Relaxed structures from a DFT study of interstitial H near the interface of amorphous HfO2 on monolayer MoS2

They can include metastable forms and reference structures, such as a clean host or a free molecule. Learned potentials proposed many of the starting structures, and made any amorphous part.

A periodic cell (H9Hf46Mo16O96S32, charge -1), relaxed in r2SCAN+rVV10:
199
Lattice="12.6898 0 0 0 10.9897 0 0 0 19.6023" pbc="T T T"
S 1.324 1.505 1.52
S 4.476 1.513 1.524
S 7.642 1.509 1.489
S 10.851 1.513 1.514
S 6.062 4.243 1.517
S 9.26 4.229 1.516
S 12.438 4.232 1.513
S 1.334 6.993 1.505
S 4.469 7.01 1.541
S 7.649 6.989 1.491
S 10.841 6.977 1.472
S 2.916 9.756 1.511
S 6.063 9.76 1.532
S 9.254 9.766 1.486
S 12.447 9.753 1.476
S 2.9 4.246 1.555
Mo 9.237 0.595 3.038
Mo 9.246 6.08 3.041
Mo 12.428 6.078 3.047
Mo 7.659 8.826 3.043
Mo 10.854 8.821 3.013
Mo 2.898 0.59 3.082
Mo 6.071 0.595 3.076
Mo 12.425 0.577 3.065
Mo 1.315 3.324 3.101
Mo 4.492 3.333 3.094
Mo 7.66 3.334 3.059
Mo 10.846 3.335 3.083
Mo 2.905 6.083 3.094
Mo 6.074 6.084 3.065
Mo 1.326 8.826 3.054
Mo 4.49 8.837 3.086
S 1.298 1.478 4.63
S 4.488 1.498 4.649
S 7.663 1.506 4.623
S 10.802 1.478 4.612
S 6.09 4.26 4.628
S 9.245 4.261 4.621
S 12.419 4.271 4.635
S 1.312 7 4.628
S 4.503 7.003 4.64
S 7.67 7.005 4.606
S 10.827 7 4.579
S 2.895 9.743 4.638
S 6.092 9.745 4.634
S 9.263 9.725 4.554
S 12.423 9.718 4.59
S 2.914 4.249 4.664
O 12.325 2.422 6.747
H 9.202 10.265 6.667
H 11.275 7.321 7.025
O 2.465 1.899 7.156
H 9.142 3.414 7.19
H 6.315 5.393 7.442
O 12.154 7.404 7.416
O 11.957 10.651 7.37
O 9.262 10.895 7.394
Hf 10.918 1.315 7.613
O 1.558 4.669 7.625
O 6.719 6.271 7.559
O 3.616 6.565 7.551
O 5.335 3.825 7.74
O 4.317 9.7 7.839
O 9.093 2.808 7.949
O 1.92 9.647 7.98
Hf 0.949 2.736 8.21
Hf 3.587 4.665 8.198
Hf 3.068 0.426 8.307
O 5.147 1.034 8.262
O 11.12 4.798 8.424
O 7.554 8.979 8.439
Hf 12.665 9.214 8.432
Hf 0.142 5.745 8.618
Hf 6.557 2.534 8.668
Hf 3.289 8.108 8.674
H 11.9 2.246 8.919
Hf 5.963 10.177 8.865
O 1.334 7.409 9.114
O 7.48 0.662 9.248
O 1.203 1.028 9.276
Hf 7.218 7.059 9.251
O 9.13 6.354 9.383
O 10.688 8.797 9.391
Hf 9.118 10.076 9.373
O 10.454 0.648 9.526
O 3.019 3.142 9.495
O 7.475 4.31 9.55
O 5.291 7.993 9.601
Hf 9.602 4.333 9.66
O 0.729 4.184 10.059
O 3.619 5.562 10.055
O 3.212 0.045 10.324
O 12.157 6.501 10.44
O 0.453 9.625 10.376
O 5.911 2.501 10.531
O 11.094 3.206 10.758
O 3.075 8.184 10.849
O 8.421 8.493 10.816
O 5.822 10.507 10.813
Hf 10.19 7.338 10.914
O 8.55 2.607 11.037
O 6.551 6.187 11.064
Hf 1.186 0.444 11.18
Hf 0.898 7.835 11.207
Hf 10.315 1.513 11.344
Hf 2.69 3.988 11.268
O 8.833 10.88 11.325
Hf 7.089 1.038 11.442
O 10.211 5.35 11.421
Hf 4.624 6.78 11.357
Hf 6.812 4.136 11.537
Hf 12.148 4.698 11.707
Hf 4.043 10.056 11.847
O 1.464 5.571 11.962
O 1.765 2.248 12.072
O 11.621 8.212 12.127
O 12.059 0.71 12.222
O 4.827 4.443 12.168
O 5.303 8.494 12.46
O 2.086 10.214 12.513
Hf 8.234 9.278 12.738
O 6.795 2.436 13.04
O 8.163 4.656 13.034
O 9.245 7.383 12.991
O 4.534 0.504 13.066
O 1.464 7.888 13.089
O 3.737 6.566 13.24
O 7.152 10.882 13.22
O 9.789 1.645 13.331
O 12.317 3.568 13.401
O 9.94 9.803 13.517
O 2.733 4.031 13.593
O 12.168 6.126 13.668
Hf 1.77 6.066 14.016
Hf 11.031 7.932 14.048
Hf 1.325 2.574 14.129
Hf 11.176 0.324 14.151
O 6.012 5.951 14.207
Hf 8.522 2.996 14.273
Hf 5.058 7.773 14.346
Hf 5.867 0.866 14.447
Hf 4.59 4.483 14.369
Hf 8.052 6.267 14.393
O 7.202 8.313 14.421
Hf 1.599 9.444 14.406
O 12.242 9.558 14.573
O 1.71 0.525 14.676
O 3.556 9.081 14.849
O 4.761 2.52 15.077
O 9.997 6.17 15.141
Hf 11.558 4.764 15.2
O 0.928 4.55 15.337
O 12.445 1.737 15.353
O 1.372 7.513 15.422
O 7.514 1.779 15.534
O 10.179 3.255 15.464
O 7.829 4.514 15.515
O 3.385 5.719 15.514
O 5.708 10.267 15.67
O 10.184 0.513 15.83
O 9.904 8.709 15.898
O 2.268 2.59 16.096
O 5.246 7.772 16.381
O 11.987 6.522 16.452
O 7.848 6.911 16.484
O 5.295 4.478 16.604
Hf 7.097 8.878 16.596
Hf 1.288 0.71 16.721
O 1.642 9.665 16.668
Hf 3.901 9.498 16.856
Hf 11.227 2.069 17.041
Hf 4.242 2.479 17.061
Hf 10.165 7.104 17.114
O 11.831 4.063 17.177
O 8.074 10.519 17.19
O 3.354 0.523 17.276
Hf 1.231 3.976 17.295
Hf 7.194 5.051 17.323
Hf 0.825 7.713 17.277
O 12.076 0.113 17.427
Hf 10.259 10.174 17.378
Hf 7.745 1.547 17.497
Hf 3.807 5.967 17.454
O 3.068 7.897 17.812
O 5.796 1.565 17.885
O 1.626 5.907 17.884
O 11.598 8.462 17.945
O 0.56 2.201 18.014
O 3.253 3.978 18.062
O 9.746 1.269 18.201
O 7.826 3.426 18.155
O 9.173 5.646 18.228
O 5.657 9.415 18.151
O 8.938 8.489 18.266
O 5.673 6.082 18.523
H 5.857 10.28 18.54
H 9.55 4.856 18.634
H 5.834 6.909 18.994
H 8.794 8.286 19.196

A periodic cell (H9Hf46Mo16O96S32, charge -1), relaxed in r2SCAN+rVV10:
199
Lattice="12.6898 0 0 0 10.9897 0 0 0 19.6023" pbc="T T T"
S 1.624 0.858 1.514
S 7.919 0.86 1.503
S 11.124 0.859 1.491
S 0.051 3.615 1.49
S 6.329 3.627 1.54
S 9.528 3.622 1.48
S 1.642 6.342 1.518
S 7.913 6.369 1.541
S 11.129 6.359 1.483
S 0.049 9.095 1.477
S 3.233 9.11 1.539
S 4.769 0.866 1.554
S 3.206 3.603 1.565
S 4.753 6.36 1.613
S 6.36 9.087 1.574
S 9.535 9.104 1.56
Mo 7.945 2.704 3.049
Mo 11.13 2.713 3.029
Mo 0.029 5.444 3.048
Mo 9.533 5.447 3.048
Mo 0.025 10.923 3.047
Mo 1.606 2.686 3.086
Mo 4.778 2.692 3.124
Mo 3.185 5.433 3.128
Mo 6.362 5.44 3.123
Mo 1.626 8.181 3.052
Mo 4.78 8.19 3.144
Mo 7.949 8.183 3.118
Mo 11.153 8.183 3.05
Mo 3.187 10.932 3.104
Mo 6.358 10.935 3.101
Mo 9.529 10.954 3.062
S 1.57 0.844 4.633
S 7.949 0.889 4.619
S 11.12 0.896 4.579
S 0.012 3.626 4.603
S 9.548 3.614 4.598
S 11.124 6.348 4.595
S 1.582 6.369 4.642
S 0.053 9.086 4.582
S 9.572 9.108 4.622
S 4.77 0.853 4.673
S 3.178 3.601 4.677
S 6.39 3.596 4.66
S 4.777 6.345 4.695
S 7.977 6.345 4.657
S 3.168 9.098 4.667
S 6.377 9.112 4.692
H 9.043 10.13 6.697
O 11.803 10.17 6.791
H 11.139 7.446 7.006
H 8.831 3.346 7.087
O 2.355 2.099 7.162
O 12.049 2.449 7.28
O 9.159 10.845 7.335
H 6.241 5.63 7.398
O 12.019 7.482 7.396
Hf 11.034 0.808 7.524
O 3.524 6.83 7.544
O 1.506 4.877 7.595
O 6.591 6.523 7.558
O 5.237 4.075 7.719
O 4.228 9.924 7.836
O 8.514 3.229 7.991
O 1.826 9.912 8.003
Hf 3.523 4.944 8.213
Hf 3.018 0.645 8.331
O 5.06 1.257 8.254
Hf 0.974 2.966 8.271
O 11.01 4.967 8.387
Hf 12.604 9.307 8.393
O 7.435 9.133 8.492
Hf 6.457 2.793 8.649
Hf 0.024 5.912 8.588
Hf 3.194 8.351 8.69
H 12.158 0.12 8.791
Hf 5.877 10.374 8.879
O 1.226 7.608 9.07
O 7.37 0.838 9.232
Hf 7.101 7.173 9.309
O 10.209 0.929 9.383
O 1.161 1.37 9.399
O 9.055 6.576 9.355
O 10.606 9.019 9.413
Hf 8.97 10.224 9.405
O 2.979 3.384 9.492
Hf 9.451 4.527 9.578
O 7.28 4.711 9.642
O 5.18 8.2 9.623
O 0.661 4.368 10.027
O 3.539 5.794 10.073
O 3.135 0.228 10.32
O 12.064 6.67 10.413
O 0.44 9.793 10.416
O 5.841 2.736 10.537
O 11.048 3.366 10.579
O 8.338 8.682 10.842
O 5.746 10.713 10.827
Hf 10.104 7.511 10.915
O 2.961 8.4 10.854
O 8.459 2.856 10.951
Hf 1.081 0.607 11.219
Hf 10.204 1.732 11.246
O 6.436 6.467 11.201
Hf 0.807 8.003 11.204
O 8.746 0.106 11.317
Hf 2.641 4.187 11.298
Hf 6.995 1.262 11.422
O 10.122 5.5 11.386
Hf 4.503 7.031 11.383
Hf 6.696 4.381 11.578
Hf 12.053 4.845 11.642
Hf 3.969 10.302 11.875
O 1.37 5.754 11.955
O 1.693 2.458 12.094
O 11.535 8.39 12.112
O 11.935 0.914 12.154
O 4.702 4.631 12.189
O 5.183 8.737 12.497
O 2.042 10.457 12.566
Hf 8.145 9.491 12.745
O 4.478 0.783 13.039
O 6.737 2.658 13.033
O 8.089 4.883 13.042
O 9.169 7.591 12.996
O 1.374 8.112 13.086
O 7.074 0.116 13.217
O 9.706 1.902 13.255
O 3.639 6.786 13.264
O 12.226 3.782 13.369
O 9.857 10.027 13.493
O 2.638 4.261 13.618
O 12.095 6.353 13.691
Hf 1.662 6.284 14.017
Hf 10.955 8.151 14.039
Hf 11.07 0.566 14.103
Hf 1.243 2.794 14.133
O 5.918 6.164 14.23
Hf 8.447 3.221 14.259
Hf 5.797 1.094 14.449
Hf 4.491 4.707 14.401
Hf 7.965 6.489 14.395
Hf 4.966 7.992 14.369
O 7.112 8.532 14.424
Hf 1.511 9.662 14.42
O 12.155 9.804 14.536
O 1.641 0.749 14.696
O 3.467 9.297 14.874
O 4.681 2.742 15.093
O 9.91 6.388 15.14
Hf 11.469 4.988 15.197
O 12.359 1.959 15.329
O 0.832 4.763 15.338
O 10.1 3.47 15.449
O 1.267 7.737 15.425
O 7.431 2.015 15.528
O 7.748 4.734 15.517
O 3.288 5.949 15.538
O 5.617 10.498 15.669
O 10.091 0.748 15.789
O 9.833 8.929 15.864
O 2.189 2.819 16.108
O 5.165 8.014 16.402
O 11.892 6.737 16.468
O 7.771 7.135 16.482
O 5.206 4.697 16.625
Hf 7.006 9.106 16.61
Hf 1.207 0.93 16.725
O 1.552 9.883 16.682
Hf 3.812 9.724 16.875
Hf 11.144 2.286 17.021
Hf 4.157 2.704 17.076
Hf 10.068 7.33 17.105
O 7.992 10.759 17.142
O 11.742 4.277 17.176
O 3.268 0.748 17.295
Hf 1.138 4.196 17.299
Hf 7.124 5.272 17.322
Hf 0.724 7.935 17.28
Hf 10.169 10.398 17.329
O 11.985 0.329 17.393
Hf 7.666 1.776 17.487
Hf 3.718 6.187 17.471
O 2.981 8.116 17.826
O 5.718 1.793 17.897
O 1.524 6.133 17.876
O 11.481 8.688 17.942
O 0.472 2.413 18.011
O 3.158 4.212 18.081
O 9.667 1.489 18.184
O 7.75 3.646 18.161
O 9.114 5.846 18.212
O 8.807 8.73 18.223
O 5.568 9.69 18.17
O 5.625 6.34 18.495
H 5.749 10.576 18.524
H 9.503 5.054 18.601
H 5.787 7.173 18.955
H 8.736 8.637 19.181

A periodic cell (H9Hf46Mo16O96S32, charge +1), relaxed in r2SCAN+rVV10:
199
Lattice="12.6898 0 0 0 10.9897 0 0 0 19.6023" pbc="T T T"
S 1.341 1.415 1.527
S 4.496 1.422 1.533
S 7.667 1.419 1.505
S 10.867 1.426 1.534
S 9.281 4.143 1.517
S 12.454 4.148 1.516
S 6.082 4.157 1.518
S 1.352 6.905 1.507
S 4.487 6.926 1.545
S 7.669 6.908 1.491
S 10.863 6.892 1.474
S 2.937 9.672 1.516
S 6.083 9.675 1.537
S 9.274 9.69 1.5
S 12.466 9.669 1.479
S 2.92 4.158 1.552
Mo 9.264 5.995 3.041
Mo 7.678 8.74 3.048
Mo 10.874 8.734 3.017
Mo 2.917 0.502 3.092
Mo 6.091 0.507 3.087
Mo 9.26 0.512 3.065
Mo 12.444 0.487 3.075
Mo 1.335 3.241 3.099
Mo 4.511 3.247 3.095
Mo 7.679 3.25 3.064
Mo 10.864 3.254 3.092
Mo 2.923 5.995 3.094
Mo 6.094 5.998 3.066
Mo 12.448 5.993 3.054
Mo 1.347 8.738 3.055
Mo 4.51 8.751 3.092
S 1.312 1.397 4.633
S 7.677 1.427 4.635
S 10.836 1.404 4.641
S 6.108 4.175 4.629
S 9.262 4.18 4.625
S 12.443 4.188 4.639
S 1.334 6.914 4.63
S 4.522 6.913 4.64
S 7.69 6.917 4.605
S 10.843 6.912 4.579
S 9.283 9.629 4.561
S 12.445 9.625 4.59
S 2.914 9.652 4.64
S 6.113 9.656 4.642
S 4.505 1.414 4.653
S 2.932 4.163 4.662
H 9.092 10.133 6.649
H 11.298 7.391 6.929
H 9.019 3.382 7.141
O 2.371 1.817 7.258
O 12.064 2.637 7.286
O 11.993 10.7 7.294
H 6.3 5.398 7.375
O 12.159 7.48 7.357
O 9.226 10.775 7.359
O 6.707 6.265 7.536
Hf 10.792 1.197 7.574
O 1.614 4.75 7.639
O 3.648 6.599 7.611
O 4.393 9.705 7.747
O 5.324 3.825 7.796
O 8.938 2.818 7.932
O 1.958 9.78 7.979
O 5.268 1.028 8.15
Hf 3.28 0.431 8.24
Hf 1.055 2.846 8.31
Hf 3.621 4.735 8.302
O 11.026 4.975 8.367
Hf 0.002 9.255 8.375
O 7.635 8.903 8.459
Hf 6.641 2.574 8.62
Hf 0.115 5.812 8.597
Hf 3.275 8.194 8.615
Hf 6.06 10.126 8.785
O 1.31 7.513 9.064
O 7.519 0.622 9.255
Hf 7.206 6.97 9.258
O 9.134 6.42 9.431
O 10.747 8.819 9.408
Hf 9.144 10.023 9.392
O 10.423 0.721 9.464
O 7.47 4.427 9.55
O 0.408 1.497 9.609
O 2.951 3.181 9.56
Hf 9.589 4.416 9.59
O 5.334 8.056 9.553
O 0.564 4.28 9.93
H 11.942 2.657 10.094
O 3.012 0.251 10.224
O 3.727 5.538 10.176
O 0.443 9.761 10.301
O 5.969 2.519 10.473
O 12.223 6.58 10.478
O 11.195 3.102 10.581
O 3.077 8.319 10.731
O 5.697 10.58 10.679
O 8.475 8.521 10.857
O 8.597 2.655 11.001
Hf 10.243 7.332 10.96
O 6.497 6.211 11.119
Hf 1.075 0.572 11.204
Hf 0.88 8.019 11.181
Hf 4.627 6.989 11.309
O 8.856 10.898 11.327
Hf 7.045 1.009 11.394
Hf 10.222 1.463 11.398
O 10.294 5.274 11.354
Hf 2.966 3.955 11.461
Hf 6.845 4.136 11.561
Hf 12.263 4.735 11.711
Hf 3.971 10.213 11.785
O 1.56 5.393 11.989
O 1.813 2.287 12.127
O 11.65 8.297 12.145
O 12.003 0.736 12.265
O 4.898 4.202 12.289
O 5.18 8.65 12.471
O 2.03 10.208 12.458
Hf 8.282 9.267 12.776
O 4.539 0.632 12.976
O 6.872 2.391 13.005
O 8.195 4.654 13.025
O 9.31 7.359 12.986
O 1.52 7.858 13.027
O 3.782 6.55 13.14
O 7.091 10.823 13.131
O 9.773 1.637 13.348
O 12.308 3.548 13.371
O 12.184 6.111 13.582
O 9.963 9.81 13.553
O 2.811 4.007 13.701
Hf 1.837 6.062 14.003
Hf 11.077 7.917 14.092
Hf 11.197 0.325 14.205
Hf 1.339 2.584 14.165
O 6.023 5.962 14.191
Hf 8.523 2.997 14.3
Hf 5.051 7.779 14.329
Hf 5.888 0.863 14.422
Hf 8.058 6.266 14.386
O 7.202 8.299 14.373
Hf 1.619 9.439 14.379
Hf 4.666 4.455 14.466
O 12.266 9.561 14.594
O 1.706 0.526 14.668
O 3.564 9.104 14.847
O 4.791 2.473 15.131
O 9.99 6.132 15.128
Hf 11.569 4.759 15.155
O 0.942 4.557 15.315
O 12.446 1.748 15.369
O 1.407 7.525 15.37
O 7.507 1.754 15.526
O 10.184 3.255 15.461
O 7.784 4.507 15.5
O 3.449 5.809 15.481
O 5.73 10.278 15.641
O 10.169 0.529 15.85
O 9.907 8.701 15.891
O 2.261 2.58 16.119
O 11.986 6.617 16.293
O 5.259 7.795 16.355
O 7.858 6.91 16.461
O 5.288 4.481 16.602
Hf 7.101 8.879 16.596
O 1.643 9.664 16.65
Hf 1.276 0.706 16.729
Hf 3.905 9.501 16.857
Hf 11.218 2.089 17.061
Hf 4.237 2.447 17.101
O 11.827 4.114 17.147
Hf 10.17 7.093 17.101
Hf 0.823 7.733 17.231
O 8.082 10.516 17.187
O 3.344 0.518 17.298
Hf 1.222 3.982 17.293
Hf 7.204 5.059 17.331
O 12.071 0.107 17.422
Hf 10.254 10.172 17.391
Hf 7.744 1.538 17.506
Hf 3.804 5.98 17.452
O 1.604 5.927 17.831
O 3.074 7.903 17.801
O 5.803 1.56 17.923
O 11.602 8.429 17.942
O 0.523 2.217 18.012
O 3.242 3.997 18.047
O 7.84 3.423 18.128
O 5.667 9.423 18.135
O 9.747 1.267 18.216
O 9.167 5.648 18.224
O 8.938 8.479 18.248
O 5.675 6.083 18.503
H 5.865 10.277 18.547
H 9.539 4.868 18.652
H 5.838 6.874 19.033
H 8.795 8.276 19.179

A periodic cell (H9Hf46Mo16O96S32, net moment 1 μB), relaxed in r2SCAN+rVV10:
199
Lattice="12.6898 0 0 0 10.9897 0 0 0 19.6023" pbc="T T T"
S 1.377 1.22 1.535
S 4.519 1.228 1.525
S 7.701 1.216 1.486
S 10.912 1.226 1.543
S 6.104 3.972 1.504
S 9.322 3.963 1.502
S 12.495 3.963 1.521
S 1.383 6.715 1.523
S 7.705 6.726 1.504
S 10.902 6.709 1.49
S 2.971 9.478 1.528
S 6.118 9.458 1.54
S 9.311 9.479 1.538
S 12.505 9.468 1.498
S 2.946 3.964 1.559
S 4.506 6.734 1.557
Mo 7.71 3.061 3.031
Mo 9.297 5.804 3.043
Mo 10.919 8.539 3.043
Mo 2.951 0.309 3.096
Mo 6.111 0.302 3.064
Mo 9.292 0.319 3.064
Mo 12.49 0.284 3.081
Mo 1.371 3.047 3.106
Mo 4.54 3.055 3.089
Mo 10.898 3.071 3.08
Mo 2.95 5.798 3.101
Mo 6.124 5.803 3.062
Mo 12.483 5.802 3.065
Mo 1.384 8.544 3.069
Mo 7.7 8.546 3.074
Mo 4.542 8.558 3.1
S 1.355 1.204 4.641
S 4.546 1.222 4.642
S 7.692 1.231 4.583
S 10.877 1.224 4.635
S 6.147 3.974 4.611
S 9.288 3.982 4.603
S 12.475 3.994 4.633
S 1.367 6.72 4.64
S 4.558 6.713 4.635
S 7.72 6.713 4.607
S 10.877 6.714 4.593
S 9.314 9.447 4.591
S 12.492 9.431 4.599
S 2.952 9.46 4.648
S 6.136 9.473 4.647
S 2.969 3.971 4.664
H 8.355 3.06 6.574
H 8.961 10.424 6.561
H 11.27 7.372 6.945
H 8.389 1.58 7.203
O 2.458 1.995 7.241
O 12.105 10.515 7.237
O 9.166 0.048 7.286
Hf 11.042 1.049 7.441
O 8.242 2.55 7.402
O 12.138 2.614 7.364
H 6.299 5.54 7.407
O 12.101 7.424 7.438
O 3.633 6.718 7.537
O 1.55 4.787 7.638
O 6.7 6.398 7.614
O 5.25 3.987 7.734
O 4.308 9.786 7.847
O 1.918 9.708 8.033
Hf 3.548 4.869 8.215
Hf 3.042 0.451 8.313
O 5.077 1.107 8.283
Hf 1.117 2.863 8.389
O 10.987 4.886 8.485
Hf 0.014 9.149 8.508
O 7.579 9.109 8.454
Hf 0.052 5.782 8.621
Hf 6.361 2.654 8.658
Hf 3.29 8.206 8.708
Hf 5.951 10.263 8.883
O 1.316 7.459 9.101
O 7.462 0.768 9.242
O 1.02 1.108 9.324
Hf 7.213 7.191 9.278
O 10.48 0.845 9.354
O 10.691 8.96 9.418
Hf 9.092 10.199 9.388
O 3.017 3.275 9.541
O 7.501 4.347 9.529
O 9.106 6.493 9.498
O 5.308 8.153 9.627
Hf 9.587 4.5 9.826
O 0.71 4.297 10.06
O 3.614 5.714 10.076
O 3.169 0.162 10.317
O 12.143 6.607 10.439
O 0.494 9.668 10.417
O 5.881 2.603 10.579
O 11.151 3.298 10.709
O 8.432 8.655 10.842
O 5.814 10.645 10.816
O 3.074 8.285 10.867
O 8.597 2.727 11.036
Hf 10.208 7.479 10.973
O 6.54 6.282 11.051
Hf 1.183 0.527 11.231
O 8.898 0.038 11.287
Hf 10.35 1.619 11.315
Hf 0.925 7.883 11.255
Hf 7.112 1.162 11.431
Hf 2.779 4.106 11.355
Hf 4.629 6.906 11.403
Hf 6.794 4.236 11.543
O 10.253 5.459 11.5
Hf 12.192 4.785 11.744
Hf 4.056 10.184 11.86
O 1.494 5.66 11.982
O 1.793 2.356 12.084
O 12.057 0.789 12.191
O 4.81 4.563 12.16
O 11.66 8.31 12.156
O 5.302 8.625 12.473
O 2.116 10.318 12.545
Hf 8.257 9.396 12.777
O 6.816 2.554 13.028
O 8.162 4.771 13.008
O 9.277 7.498 12.991
O 4.555 0.623 13.068
O 1.489 7.989 13.121
O 7.185 0.024 13.196
O 9.84 1.783 13.29
O 3.756 6.686 13.274
O 12.347 3.652 13.405
O 9.969 9.922 13.51
O 2.77 4.135 13.629
O 12.203 6.219 13.68
Hf 1.792 6.174 14.065
Hf 11.062 8.035 14.087
Hf 11.199 0.448 14.158
Hf 1.361 2.676 14.164
O 6.027 6.078 14.198
Hf 8.544 3.107 14.265
Hf 4.62 4.61 14.447
Hf 8.072 6.374 14.392
Hf 5.089 7.914 14.377
O 7.233 8.421 14.42
Hf 1.615 9.549 14.441
Hf 5.89 0.969 14.461
O 12.261 9.679 14.575
O 1.731 0.631 14.694
O 3.563 9.177 14.88
O 4.781 2.613 15.092
O 10.017 6.265 15.134
Hf 11.575 4.863 15.224
O 12.465 1.847 15.359
O 0.947 4.644 15.354
O 1.369 7.62 15.449
O 7.541 1.881 15.515
O 10.194 3.358 15.462
O 7.833 4.616 15.489
O 3.389 5.835 15.55
O 5.728 10.336 15.628
O 10.195 0.625 15.814
O 9.951 8.798 15.875
O 2.287 2.692 16.119
O 5.262 7.872 16.411
O 11.994 6.624 16.463
O 7.876 7.008 16.471
O 5.311 4.592 16.575
Hf 7.107 8.973 16.639
Hf 1.302 0.812 16.746
O 1.649 9.765 16.691
Hf 3.908 9.597 16.888
Hf 11.244 2.17 17.055
Hf 4.257 2.57 17.077
Hf 10.171 7.202 17.128
O 8.1 10.625 17.131
O 11.849 4.162 17.186
O 3.368 0.624 17.287
Hf 1.249 4.076 17.324
Hf 7.23 5.146 17.323
Hf 0.828 7.815 17.311
O 12.086 0.21 17.413
Hf 10.272 10.274 17.362
Hf 7.772 1.641 17.49
Hf 3.826 6.076 17.495
O 3.076 7.998 17.834
O 5.82 1.644 17.862
O 1.635 6.009 17.892
O 0.571 2.297 18.026
O 11.586 8.56 17.955
O 7.852 3.513 18.129
O 3.279 4.087 18.065
O 5.664 9.595 18.142
O 9.763 1.352 18.193
O 9.189 5.724 18.215
O 8.911 8.598 18.228
O 5.718 6.127 18.511
H 5.837 10.481 18.499
H 9.56 4.969 18.687
H 5.891 6.778 19.2
H 8.812 8.538 19.187
